Relaxed structures from a DFT study of the I2 stacking fault on (0001) in a random wurtzite Al0.917Sc0.083N alloy

They can include metastable forms and reference structures, such as a clean host or a free molecule. Learned potentials proposed many of the starting structures, and made any amorphous part.

The alloy (Al66N72Sc6), relaxed in r2SCAN:
144
Lattice="9.4365 -5.4482 0 0 10.8963 0 0 1.8161 15.0784" pbc="T T T"
Sc 6.285 -1.796 0.183
Al 4.696 6.358 0.236
Al 1.56 0.902 0.258
Al 4.675 0.928 0.296
Al 7.915 0.922 0.292
Al 3.114 3.619 0.259
Al 6.319 3.614 0.264
Al 0.037 3.65 0.282
Al 7.867 6.319 0.317
Al 1.581 6.357 0.26
Al 0.005 9.065 0.271
Al 3.099 9.092 0.272
N 3.013 3.56 2.137
N 6.41 3.551 2.129
N 4.699 6.511 2.107
N 9.419 -1.806 2.185
N 1.559 0.887 2.174
N 4.707 0.911 2.189
N 7.901 0.888 2.187
N 1.585 6.355 2.164
N 0.037 9.054 2.166
N 3.137 9.11 2.172
N 6.293 -1.761 2.25
N 7.855 6.349 2.272
Sc 4.719 4.547 2.727
Al 4.699 -0.89 2.798
Al 7.872 -0.898 2.801
Al 0.036 1.84 2.781
Al 3.122 1.794 2.772
Al 6.32 1.776 2.757
Al 1.548 4.546 2.773
Al 7.906 4.465 2.76
Al 0.018 7.252 2.78
Al 3.128 7.311 2.765
Al 6.246 7.33 2.768
Al 1.57 9.984 2.769
N 7.865 4.344 4.631
N 6.123 7.352 4.64
N 4.687 -0.885 4.692
N 7.864 -0.903 4.694
N 3.187 1.829 4.671
N 6.293 1.78 4.664
N 0.14 1.901 4.698
N 1.607 4.574 4.671
N 0.014 7.234 4.68
N 3.119 7.283 4.667
N 1.568 9.978 4.67
N 4.73 4.546 4.799
Sc 7.819 6.326 5.146
Al 6.26 -1.778 5.272
Al 1.648 0.894 5.253
Al 4.735 0.907 5.271
Al 7.869 0.909 5.281
Al 3.142 3.63 5.298
Al 6.287 3.566 5.303
Al 0.034 3.708 5.269
Al 1.584 6.371 5.272
Al 4.661 6.382 5.31
Al 0.017 9.035 5.277
Al 3.142 9.084 5.286
N 1.714 0.824 7.131
N 6.302 -1.812 7.183
N 4.772 0.89 7.167
N 7.869 0.936 7.185
N 3.13 3.619 7.199
N 6.274 3.588 7.204
N 0.011 3.799 7.154
N 7.705 6.264 7.194
N 1.592 6.406 7.165
N 4.677 6.362 7.206
N 0.001 9.088 7.183
N 3.17 9.07 7.192
Sc 9.425 -3.642 7.7
Al 3.211 1.783 7.743
Al 4.734 -0.909 7.786
Al 7.856 -0.864 7.784
Al 6.303 1.798 7.798
Al 4.713 4.536 7.766
Al 7.83 4.492 7.796
Al 1.595 4.615 7.766
Al 0.012 7.272 7.768
Al 3.143 7.28 7.802
Al 6.235 7.269 7.789
Al 1.598 9.958 7.778
N 3.253 1.729 9.626
N 4.739 -0.917 9.713
N 7.865 -0.898 9.714
N 6.317 1.801 9.72
N 4.724 4.541 9.697
N 7.84 4.511 9.716
N 1.592 4.681 9.662
N 0.017 7.273 9.674
N 3.156 7.292 9.714
N 6.26 7.289 9.698
N 1.562 9.981 9.698
N 9.322 -3.701 9.766
Al 7.823 -2.717 10.328
Al 3.154 -0.035 10.291
Al 6.294 -0.001 10.342
Sc 1.59 2.728 10.333
Al 4.729 2.705 10.266
Al 7.897 2.701 10.285
Al 9.406 5.404 10.335
Al 0.006 5.477 10.3
Al 3.172 5.487 10.315
Al 6.287 5.482 10.291
Al 1.575 8.169 10.31
Al 4.712 8.183 10.324
N 7.868 -2.697 12.238
N 3.099 -0.021 12.205
N 4.576 2.669 12.156
N 7.998 2.654 12.17
N 0.033 5.419 12.217
N 3.16 5.446 12.241
N 6.292 5.596 12.201
N 1.594 8.158 12.224
N 4.701 8.191 12.24
N 6.284 0.009 12.299
N 9.425 5.428 12.251
N 1.539 2.716 12.402
Al 6.289 -1.847 12.838
Al 4.635 0.905 12.81
Al 7.933 0.898 12.819
Sc 6.293 3.619 12.795
Al 1.583 6.351 12.834
Al 7.879 6.396 12.845
Al 0.04 9.06 12.842
Al 3.133 9.083 12.831
Al 9.413 -1.808 12.892
Al 1.55 0.885 12.878
Al 3.115 3.631 12.874
Al 4.71 6.39 12.858
N 4.562 0.991 14.691
N 8.009 0.986 14.697
N 1.59 6.366 14.734
N 6.303 8.928 14.715
N 0.022 9.09 14.745
N 3.136 9.096 14.729
N 9.408 -1.805 14.802
N 1.54 0.899 14.768
N 3.13 3.646 14.763
N 6.295 3.6 14.848
N 4.71 6.332 14.792
N 7.883 6.342 14.756

The alloy (Al66N72Sc6), relaxed in r2SCAN:
144
Lattice="9.4365 -5.4482 0 0 10.8963 0 1.5727 -0.908 15.0818" pbc="T T T"
Sc 6.286 -1.797 0.177
Al 4.698 6.358 0.234
Al 1.561 0.902 0.257
Al 4.672 0.929 0.297
Al 7.917 0.925 0.29
Al 3.116 3.617 0.257
Al 6.32 3.612 0.263
Al 9.443 3.617 0.272
Al 0.04 3.651 0.277
Al 7.871 6.317 0.311
Al 1.583 6.361 0.257
Al 3.097 9.092 0.274
N 3.014 3.559 2.135
N 6.411 3.55 2.13
N 4.699 6.513 2.103
N 3.135 -1.787 2.177
N 6.293 -1.761 2.248
N 9.42 -1.806 2.178
N 1.561 0.886 2.169
N 4.706 0.913 2.19
N 7.901 0.891 2.186
N 9.473 3.606 2.168
N 1.584 6.358 2.16
N 7.858 6.349 2.261
Sc 4.721 4.549 2.721
Al 6.251 -3.569 2.763
Al 9.474 -3.609 2.774
Al 4.699 -0.889 2.799
Al 7.874 -0.898 2.793
Al 3.12 1.794 2.773
Al 6.319 1.777 2.759
Al 9.455 1.803 2.78
Al 1.548 4.547 2.767
Al 7.906 4.471 2.758
Al 3.128 7.309 2.766
Al 1.568 9.986 2.771
N 7.863 4.354 4.629
N 6.132 7.346 4.634
N 9.581 -3.548 4.686
N 4.687 -0.883 4.699
N 7.868 -0.904 4.685
N 3.183 1.832 4.671
N 6.289 1.781 4.669
N 9.449 1.78 4.679
N 1.606 4.576 4.664
N 3.117 7.277 4.671
N 1.563 9.981 4.674
N 4.734 4.553 4.79
Sc 7.832 6.334 5.164
Al 6.268 -1.784 5.257
Al 9.473 -1.745 5.261
Al 1.647 0.899 5.263
Al 4.726 0.913 5.28
Al 7.865 0.905 5.28
Al 3.144 3.639 5.284
Al 6.287 3.572 5.299
Al 9.445 3.581 5.267
Al 1.578 6.365 5.283
Al 4.667 6.385 5.311
Al 3.136 9.08 5.278
N 9.452 -1.655 7.142
N 1.719 0.828 7.15
N 6.315 -1.825 7.159
N 4.747 0.902 7.187
N 7.853 0.926 7.186
N 3.14 3.645 7.173
N 6.276 3.598 7.199
N 9.418 3.619 7.164
N 7.741 6.282 7.218
N 1.578 6.391 7.187
N 4.689 6.373 7.211
N 3.154 9.061 7.179
Al 4.739 -0.93 7.734
Sc 9.454 -3.621 7.757
Al 7.859 -0.878 7.773
Al 3.196 1.839 7.762
Al 6.293 1.807 7.797
Al 9.426 1.814 7.78
Al 4.719 4.547 7.767
Al 7.835 4.499 7.792
Al 1.599 4.587 7.774
Al 3.135 7.274 7.799
Al 6.256 7.269 7.807
Al 1.569 9.938 7.752
N 4.812 -0.994 9.621
N 6.304 -3.633 9.731
N 7.883 -0.919 9.706
N 6.294 1.809 9.715
N 9.408 1.794 9.701
N 3.164 1.952 9.662
N 7.841 4.541 9.701
N 1.595 4.553 9.679
N 4.734 4.564 9.694
N 3.13 7.265 9.711
N 1.443 9.911 9.654
N 9.444 -3.622 9.844
Sc 3.137 -0.007 10.301
Al 6.291 -0.027 10.269
Al 9.467 -0.018 10.275
Al 7.858 2.745 10.304
Al 1.593 2.763 10.335
Al 4.742 2.764 10.315
Al 3.158 5.449 10.307
Al 9.401 5.433 10.335
Al 6.291 5.453 10.314
Al 1.535 8.138 10.313
Al 4.72 8.143 10.304
Al 7.859 -2.716 10.371
N 9.451 -5.44 12.243
N 6.145 -0.061 12.158
N 9.571 -0.067 12.163
N 1.619 2.704 12.243
N 4.734 2.725 12.241
N 7.865 2.862 12.21
N 3.173 5.437 12.223
N 6.28 5.464 12.235
N 1.56 8.162 12.233
N 4.671 8.154 12.214
N 7.851 -2.708 12.325
N 3.107 -0.01 12.377
Al 6.203 -1.818 12.825
Al 9.51 -1.822 12.826
Sc 7.862 0.885 12.801
Al 3.166 3.634 12.845
Al 1.616 6.342 12.831
Al 7.869 6.322 12.836
Al 4.712 6.36 12.831
Al 1.553 0.916 12.892
Al 4.682 0.905 12.863
Al 6.285 3.664 12.86
Al 9.452 3.661 12.854
Al 3.121 9.06 12.874
N 6.132 -1.732 14.703
N 9.583 -1.735 14.702
N 3.168 3.646 14.741
N 7.879 6.201 14.713
N 1.596 6.369 14.738
N 4.712 6.373 14.73
N 1.548 0.918 14.8
N 4.701 0.922 14.757
N 6.284 3.608 14.795
N 9.458 3.613 14.761
N 3.112 9.073 14.766
N 7.866 0.874 14.852

The alloy (Al66N72Sc6), relaxed in r2SCAN:
144
Lattice="9.4365 -5.4482 0 0 10.8963 0 -1.5727 -0.908 15.078" pbc="T T T"
Sc 6.284 -1.798 0.182
Al 4.7 6.361 0.236
Al 7.869 -4.578 0.316
Al 3.099 -1.805 0.274
Al 1.559 0.902 0.259
Al 4.674 0.929 0.294
Al 7.914 0.927 0.293
Al 3.115 3.619 0.256
Al 6.322 3.615 0.266
Al 0.036 3.651 0.282
Al 1.581 6.36 0.258
Al 0.005 9.065 0.274
N 3.013 3.559 2.133
N 6.412 3.551 2.133
N 4.702 6.515 2.106
N 3.138 -1.787 2.176
N 6.293 -1.762 2.25
N 1.559 0.887 2.174
N 4.706 0.912 2.186
N 7.901 0.891 2.188
N -0.018 3.642 2.186
N 1.584 6.357 2.16
N 0.036 9.054 2.17
N 7.856 -4.547 2.267
Sc 4.717 4.549 2.72
Al 6.251 -3.568 2.77
Al 1.569 -0.912 2.771
Al 4.701 -0.888 2.797
Al 7.87 -0.896 2.798
Al 0.035 1.839 2.781
Al 3.121 1.795 2.77
Al 6.317 1.775 2.757
Al 1.55 4.548 2.769
Al 7.906 4.469 2.764
Al 0.02 7.251 2.783
Al 3.127 7.308 2.765
N 6.131 -3.548 4.643
N 7.864 4.35 4.636
N 1.568 -0.92 4.674
N 4.69 -0.882 4.691
N 7.861 -0.9 4.689
N 3.184 1.83 4.668
N 6.285 1.776 4.664
N 0.141 1.9 4.698
N 1.61 4.577 4.664
N 0.016 7.23 4.685
N 3.118 7.273 4.666
N 4.724 4.548 4.791
Sc 7.826 -4.567 5.171
Al 3.15 -1.822 5.27
Al 6.261 -1.78 5.271
Al 1.651 0.895 5.257
Al 4.723 0.909 5.283
Al 7.864 0.912 5.28
Al 3.138 3.63 5.297
Al 6.278 3.565 5.289
Al 0.036 3.714 5.253
Al 1.583 6.365 5.289
Al 4.665 6.381 5.309
Al 0.015 9.03 5.276
N 1.721 0.821 7.138
N 0.016 3.82 7.124
N 7.737 -4.621 7.23
N 3.188 -1.85 7.163
N 6.305 -1.816 7.183
N 4.744 0.893 7.19
N 7.854 0.943 7.183
N 3.125 3.621 7.198
N 6.256 3.586 7.179
N 1.59 6.395 7.197
N 4.691 6.363 7.205
N -0.002 9.079 7.18
Al 1.622 -0.963 7.734
Sc 0.024 1.852 7.704
Al 6.248 -3.629 7.809
Al 4.73 -0.919 7.778
Al 7.861 -0.862 7.761
Al 3.19 1.804 7.787
Al 6.284 1.804 7.795
Al 4.707 4.538 7.758
Al 7.811 4.476 7.775
Al 1.593 4.593 7.793
Al -0.003 7.268 7.783
Al 3.154 7.271 7.808
N 1.672 -1 9.62
N 6.285 -3.618 9.732
N 4.739 -0.919 9.707
N 7.877 -0.898 9.671
N 3.155 1.816 9.708
N 6.264 1.792 9.712
N 7.736 4.449 9.671
N 1.591 4.567 9.709
N 4.696 4.556 9.677
N -0.012 7.256 9.7
N 3.165 7.258 9.728
N 0.023 1.948 9.769
Al 4.718 -2.718 10.348
Al 7.859 -2.69 10.326
Sc -0.006 -0.025 10.326
Al 3.148 -0.024 10.263
Al 6.318 -0.019 10.279
Al 7.831 2.681 10.318
Al 1.61 2.767 10.342
Al 4.718 2.76 10.294
Al 0.005 5.443 10.304
Al 6.258 5.445 10.301
Al 3.151 5.455 10.318
Al 1.578 8.135 10.297
N 7.888 -2.743 12.238
N 3 -0.057 12.153
N 6.421 -0.063 12.166
N 7.855 2.712 12.236
N 4.722 2.875 12.202
N 0.023 5.434 12.22
N 3.136 5.467 12.235
N 6.307 5.471 12.217
N 1.526 8.152 12.208
N 4.711 -2.709 12.304
N 1.598 2.731 12.262
N -0.038 -0.014 12.397
Al 3.061 -1.818 12.813
Al 6.356 -1.817 12.828
Sc 4.715 0.898 12.794
Al 7.904 0.893 12.833
Al 0.011 3.63 12.839
Al 6.31 3.672 12.842
Al 4.726 6.326 12.828
Al 1.565 6.358 12.828
Al 7.841 -4.529 12.891
Al 1.538 0.907 12.868
Al 3.145 3.671 12.867
Al -0.022 9.056 12.88
N 2.989 -1.733 14.693
N 6.432 -1.734 14.704
N 7.885 0.921 14.738
N 0.017 3.644 14.737
N 4.735 6.203 14.706
N 1.566 6.371 14.727
N 7.835 -4.528 14.8
N 1.555 0.921 14.759
N 4.721 0.878 14.847
N 3.141 3.611 14.799
N 6.313 3.618 14.754
N -0.033 9.07 14.77

The alloy (Al66N72Sc6), relaxed in r2SCAN:
144
Lattice="9.4365 -5.4482 0 0 10.8963 0 1.5727 0.908 15.0781" pbc="T T T"
Sc 6.294 -1.803 0.233
Al 4.704 6.355 0.239
Al 1.558 0.904 0.287
Al 4.667 0.924 0.288
Al 7.915 0.928 0.293
Al 3.104 3.607 0.254
Al 6.312 3.609 0.285
Al 9.45 3.625 0.276
Al 0.033 3.654 0.285
Al 7.872 6.319 0.313
Al 1.584 6.363 0.261
Al 3.11 9.094 0.276
N 3.007 3.551 2.133
N 6.405 3.553 2.148
N 4.704 6.513 2.109
N 9.415 -1.806 2.192
N 1.558 0.886 2.192
N 4.699 0.912 2.188
N 7.902 0.891 2.192
N 9.478 3.609 2.173
N 1.585 6.356 2.163
N 3.138 9.111 2.182
N 6.293 -1.761 2.283
N 7.858 6.352 2.273
Sc 4.711 4.546 2.725
Al 9.471 -3.608 2.794
Al 4.696 -0.885 2.809
Al 7.874 -0.892 2.812
Al 3.119 1.792 2.787
Al 6.316 1.775 2.76
Al 9.457 1.804 2.785
Al 1.547 4.546 2.77
Al 7.906 4.469 2.764
Al 3.128 7.308 2.766
Al 6.25 7.324 2.781
Al 1.571 9.985 2.786
N 7.866 4.346 4.637
N 6.126 7.347 4.649
N 9.579 -3.551 4.715
N 4.687 -0.88 4.7
N 7.862 -0.901 4.701
N 3.182 1.829 4.688
N 6.289 1.779 4.67
N 9.452 1.782 4.686
N 1.607 4.576 4.666
N 3.115 7.275 4.669
N 1.568 9.982 4.692
N 4.729 4.546 4.796
Sc 7.821 6.324 5.167
Al 6.259 -1.781 5.275
Al 9.472 -1.736 5.265
Al 1.65 0.897 5.29
Al 4.731 0.91 5.287
Al 7.867 0.911 5.286
Al 3.139 3.637 5.299
Al 6.285 3.568 5.304
Al 9.45 3.58 5.282
Al 1.581 6.364 5.289
Al 4.661 6.38 5.311
Al 3.148 9.075 5.281
N 9.443 -1.635 7.137
N 6.296 -1.82 7.185
N 1.723 0.829 7.194
N 4.764 0.899 7.185
N 7.859 0.937 7.187
N 3.127 3.639 7.192
N 6.273 3.598 7.207
N 9.432 3.624 7.182
N 7.713 6.267 7.215
N 1.584 6.389 7.196
N 4.68 6.363 7.2
N 3.182 9.05 7.173
Sc 9.419 -3.608 7.704
Al 4.727 -0.91 7.779
Al 7.849 -0.869 7.769
Al 3.225 1.828 7.772
Al 6.302 1.81 7.804
Al 9.436 1.813 7.788
Al 4.709 4.547 7.765
Al 7.836 4.491 7.801
Al 1.583 4.588 7.794
Al 3.144 7.267 7.804
Al 6.233 7.261 7.803
Al 1.612 9.921 7.752
N 1.598 9.835 9.624
N 4.724 -0.904 9.688
N 7.846 -0.912 9.668
N 6.324 1.819 9.708
N 9.426 1.789 9.694
N 3.288 1.902 9.65
N 1.564 4.545 9.698
N 7.865 4.515 9.708
N 4.715 4.571 9.671
N 3.153 7.247 9.702
N 6.255 7.265 9.706
N 9.315 -3.57 9.752
Al 6.291 -1.823 10.285
Al 9.41 -1.783 10.311
Sc 1.6 0.897 10.271
Al 4.76 0.916 10.282
Al 7.867 0.872 10.27
Al 6.257 3.644 10.27
Al 9.456 3.604 10.263
Al 3.16 3.671 10.287
Al 7.811 6.338 10.299
Al 1.575 6.362 10.285
Al 4.708 6.356 10.302
Al 3.174 9.048 10.288
N 6.297 -1.843 12.208
N 9.44 -1.825 12.231
N 7.866 0.759 12.17
N 4.706 0.915 12.189
N 3.105 3.65 12.212
N 6.151 3.696 12.173
N 9.562 3.705 12.166
N 7.847 6.314 12.218
N 1.585 6.381 12.19
N 4.703 6.373 12.223
N 3.181 9.1 12.205
N 1.591 0.934 12.349
Al 7.872 -2.767 12.797
Al 6.253 -0.026 12.789
Al 9.48 -0.009 12.798
Al 4.66 2.729 12.808
Sc 7.859 2.719 12.792
Al 3.137 5.463 12.817
Al 6.252 5.459 12.839
Al 1.622 8.193 12.81
Al 4.724 8.178 12.817
Al 3.159 0.005 12.853
Al 1.563 2.743 12.871
Al 9.455 5.468 12.852
N 6.16 0.069 14.686
N 9.569 0.079 14.692
N 4.682 2.724 14.723
N 3.157 5.462 14.728
N 7.882 8.028 14.697
N 1.598 8.192 14.73
N 4.717 8.187 14.727
N 3.13 0.004 14.759
N 1.559 2.739 14.796
N 6.277 5.417 14.79
N 9.445 5.424 14.771
N 7.863 2.695 14.858

The alloy (Al66N72Sc6), relaxed in r2SCAN:
144
Lattice="9.4365 -5.4482 0 0 10.8963 0 -1.5727 0.908 15.0742" pbc="T T T"
Sc 6.301 -1.808 0.245
Al 4.703 6.36 0.239
Al 1.561 0.904 0.286
Al 4.67 0.926 0.299
Al 7.915 0.921 0.291
Al 0.037 3.645 0.277
Al 3.11 3.615 0.266
Al 6.316 3.61 0.277
Al 7.875 6.316 0.308
Al 1.583 6.364 0.266
Al 0.009 9.07 0.277
Al 3.103 9.099 0.275
N 3.011 3.556 2.144
N 6.408 3.553 2.141
N 4.703 6.515 2.11
N 3.133 -1.783 2.182
N 1.558 0.888 2.192
N 4.7 0.914 2.198
N 7.902 0.888 2.19
N -0.02 3.637 2.187
N 1.584 6.357 2.167
N 0.04 9.057 2.174
N 6.294 -1.762 2.291
N 7.859 6.352 2.272
Sc 4.716 4.549 2.729
Al 6.249 -3.573 2.784
Al 4.694 -0.885 2.811
Al 7.876 -0.894 2.812
Al 0.037 1.839 2.798
Al 3.119 1.795 2.792
Al 6.318 1.776 2.76
Al 1.546 4.547 2.772
Al 7.907 4.468 2.764
Al 0.019 7.252 2.784
Al 3.127 7.31 2.767
Al 1.569 9.987 2.788
N 7.866 4.346 4.636
N 4.685 -0.882 4.704
N 7.862 -0.899 4.699
N 3.18 1.829 4.695
N 6.289 1.78 4.67
N 0.144 1.899 4.722
N 1.606 4.575 4.669
N 0.015 7.23 4.683
N 3.116 7.274 4.669
N 6.124 7.347 4.65
N 1.568 9.984 4.693
N 4.729 4.545 4.8
Sc 7.82 6.325 5.161
Al 6.261 -1.781 5.275
Al 1.651 0.895 5.3
Al 4.732 0.91 5.287
Al 7.867 0.912 5.286
Al 3.139 3.637 5.304
Al 6.287 3.568 5.306
Al 0.032 3.716 5.267
Al 1.58 6.365 5.287
Al 4.66 6.378 5.316
Al 0.014 9.028 5.28
Al 3.144 9.073 5.283
N -0.002 3.823 7.137
N 6.3 -1.819 7.185
N 1.722 0.826 7.212
N 4.764 0.896 7.186
N 7.859 0.942 7.187
N 3.127 3.639 7.201
N 6.279 3.599 7.207
N 7.71 6.274 7.204
N 1.582 6.392 7.19
N 4.68 6.358 7.208
N 3.176 9.043 7.175
N -0.002 9.073 7.177
Sc -0.023 1.851 7.692
Al 4.723 -0.92 7.769
Al 7.844 -0.856 7.781
Al 3.23 1.827 7.778
Al 6.301 1.811 7.803
Al 4.719 4.54 7.774
Al 7.846 4.501 7.791
Al 1.577 4.595 7.787
Al 0.001 7.264 7.787
Al 3.141 7.26 7.808
Al 6.233 7.262 7.803
Al 1.607 9.912 7.764
N 1.589 9.819 9.645
N 4.713 -0.933 9.668
N 7.832 -0.879 9.69
N 6.317 1.821 9.705
N -0.128 1.907 9.736
N 3.3 1.897 9.661
N 4.739 4.548 9.688
N 7.891 4.545 9.686
N 1.551 4.554 9.684
N -0.005 7.244 9.689
N 3.15 7.225 9.708
N 6.252 7.265 9.707
Sc 1.588 0.9 10.232
Al 6.285 -1.823 10.287
Al 4.766 0.873 10.262
Al 7.869 0.918 10.289
Al 6.322 3.646 10.268
Al -0.041 3.686 10.312
Al 3.144 3.681 10.261
Al 4.713 6.336 10.298
Al 1.565 6.359 10.301
Al 7.819 6.364 10.301
Al 0 9.045 10.287
Al 3.167 9.026 10.291
N 7.863 -4.524 12.224
N 6.297 -1.843 12.209
N 4.723 0.746 12.165
N 7.879 0.928 12.193
N -0.04 3.662 12.23
N 3.011 3.703 12.168
N 6.41 3.697 12.169
N 4.712 6.319 12.212
N 1.558 6.38 12.22
N 3.153 9.05 12.214
N 0.026 9.097 12.204
N 1.56 0.919 12.299
Al 7.856 -2.725 12.837
Al 3.116 -0.033 12.815
Al 6.339 -0.025 12.788
Al 1.517 2.745 12.832
Sc 4.711 2.708 12.786
Al 7.907 2.74 12.811
Al -0.005 5.469 12.825
Al 3.112 5.467 12.832
Al 6.314 5.465 12.828
Al 4.731 8.128 12.798
Al 1.572 8.183 12.816
Al -0.014 10.903 12.839
N 3.026 0.064 14.711
N 6.428 0.07 14.683
N 1.542 2.735 14.743
N 7.887 2.74 14.73
N 0.016 5.465 14.733
N 4.739 8.027 14.695
N 1.568 8.191 14.725
N -0.033 10.903 14.749
N 7.853 -2.724 14.769
N 3.135 5.423 14.784
N 6.306 5.427 14.75
N 4.719 2.692 14.853

The alloy (Al66N72Sc6), relaxed in r2SCAN:
144
Lattice="9.4365 -5.4482 0 0 10.8963 0 0 -1.8161 15.0778" pbc="T T T"
Sc 6.292 -1.804 0.233
Al 4.697 6.356 0.24
Al 3.103 -1.794 0.264
Al 1.558 0.904 0.288
Al 4.677 0.921 0.3
Al 7.919 0.921 0.292
Al 0.033 3.646 0.28
Al 3.108 3.609 0.262
Al 6.318 3.61 0.273
Al 7.864 6.315 0.317
Al 1.583 6.369 0.274
Al 0.013 9.078 0.269
N 3.011 3.553 2.141
N 6.411 3.552 2.137
N 4.701 6.513 2.111
N 3.135 -1.781 2.174
N 9.415 -1.811 2.189
N 1.558 0.886 2.192
N 4.704 0.91 2.197
N 7.904 0.887 2.192
N 1.584 6.36 2.172
N 0.042 9.06 2.168
N 7.854 -4.547 2.278
N 6.293 -1.762 2.284
Sc 4.717 4.546 2.724
Al 6.247 -3.572 2.784
Al 1.571 -0.91 2.786
Al 4.695 -0.887 2.812
Al 7.875 -0.895 2.813
Al 0.034 1.839 2.795
Al 3.121 1.792 2.788
Al 6.32 1.775 2.759
Al 1.546 4.546 2.77
Al 7.907 4.467 2.763
Al 0.02 7.255 2.784
Al 3.127 7.313 2.767
N 7.866 4.343 4.633
N 6.125 -3.547 4.652
N 1.569 -0.915 4.69
N 4.686 -0.882 4.704
N 7.862 -0.901 4.702
N 3.181 1.828 4.689
N 6.29 1.779 4.669
N 0.142 1.9 4.718
N 1.606 4.575 4.666
N 0.016 7.231 4.684
N 3.117 7.278 4.669
N 4.732 4.545 4.793
Sc 7.822 -4.574 5.159
Al 3.145 -1.82 5.287
Al 6.26 -1.779 5.28
Al 1.649 0.895 5.29
Al 4.732 0.91 5.286
Al 7.867 0.912 5.286
Al 3.141 3.638 5.297
Al 6.287 3.567 5.305
Al 0.035 3.715 5.27
Al 1.582 6.365 5.285
Al 4.66 6.377 5.311
Al 0.014 9.03 5.28
N 0.005 3.82 7.144
N 7.716 -4.633 7.204
N 3.177 -1.845 7.183
N 6.298 -1.817 7.194
N 1.718 0.826 7.193
N 4.761 0.899 7.184
N 7.862 0.942 7.187
N 3.131 3.641 7.189
N 6.277 3.594 7.206
N 9.432 3.627 7.177
N 1.589 6.39 7.188
N 4.679 6.355 7.2
Sc 9.416 -3.605 7.698
Al 6.235 -3.644 7.788
Al 1.602 -0.976 7.764
Al 4.723 -0.908 7.782
Al 7.849 -0.857 7.782
Al 3.218 1.83 7.763
Al 6.301 1.806 7.803
Al 4.718 4.538 7.774
Al 7.838 4.491 7.802
Al 1.589 4.593 7.791
Al 0.008 7.266 7.779
Al 3.146 7.264 7.804
N 1.575 -1.06 9.644
N 3.268 1.906 9.634
N 6.256 -3.648 9.68
N 9.306 -3.553 9.745
N 4.717 -0.904 9.693
N 7.84 -0.881 9.693
N 6.318 1.806 9.706
N 7.866 4.519 9.708
N 1.578 4.553 9.695
N 4.74 4.55 9.688
N 0.015 7.249 9.675
N 3.161 7.241 9.703
Al 7.812 -4.552 10.298
Al 3.159 -1.851 10.281
Al 6.288 -1.848 10.256
Al 9.416 -1.762 10.298
Sc 1.583 0.903 10.271
Al 4.732 0.927 10.27
Al 7.896 0.925 10.277
Al 6.289 3.615 10.291
Al 9.432 3.596 10.293
Al 3.17 3.669 10.287
Al 4.718 6.341 10.296
Al 1.583 6.365 10.293
N 7.853 -4.575 12.224
N 6.294 -1.971 12.159
N 3.134 -1.804 12.189
N 4.587 0.965 12.174
N 7.991 0.98 12.175
N 6.281 3.594 12.207
N 0.013 3.667 12.203
N 3.13 3.653 12.214
N 4.717 6.325 12.217
N 1.601 6.379 12.207
N 0.01 9.104 12.215
N 1.533 0.921 12.35
Al 4.681 -2.75 12.786
Al 7.908 -2.749 12.784
Al 3.104 -0.002 12.847
Sc 6.295 -0.016 12.794
Al 4.683 2.736 12.829
Al 7.89 2.749 12.823
Al 1.564 2.75 12.846
Al 6.289 5.4 12.805
Al 0.048 5.474 12.822
Al 3.142 5.457 12.819
Al 1.572 8.187 12.816
Al 9.412 -5.453 12.87
N 4.589 -2.652 14.684
N 7.997 -2.653 14.683
N 7.879 2.708 14.747
N 6.302 5.302 14.702
N 0.026 5.47 14.738
N 3.138 5.467 14.728
N 1.546 8.188 14.731
N 9.412 -5.453 14.796
N 3.123 -0.004 14.753
N 1.587 2.75 14.752
N 4.706 2.695 14.783
N 6.295 -0.033 14.859
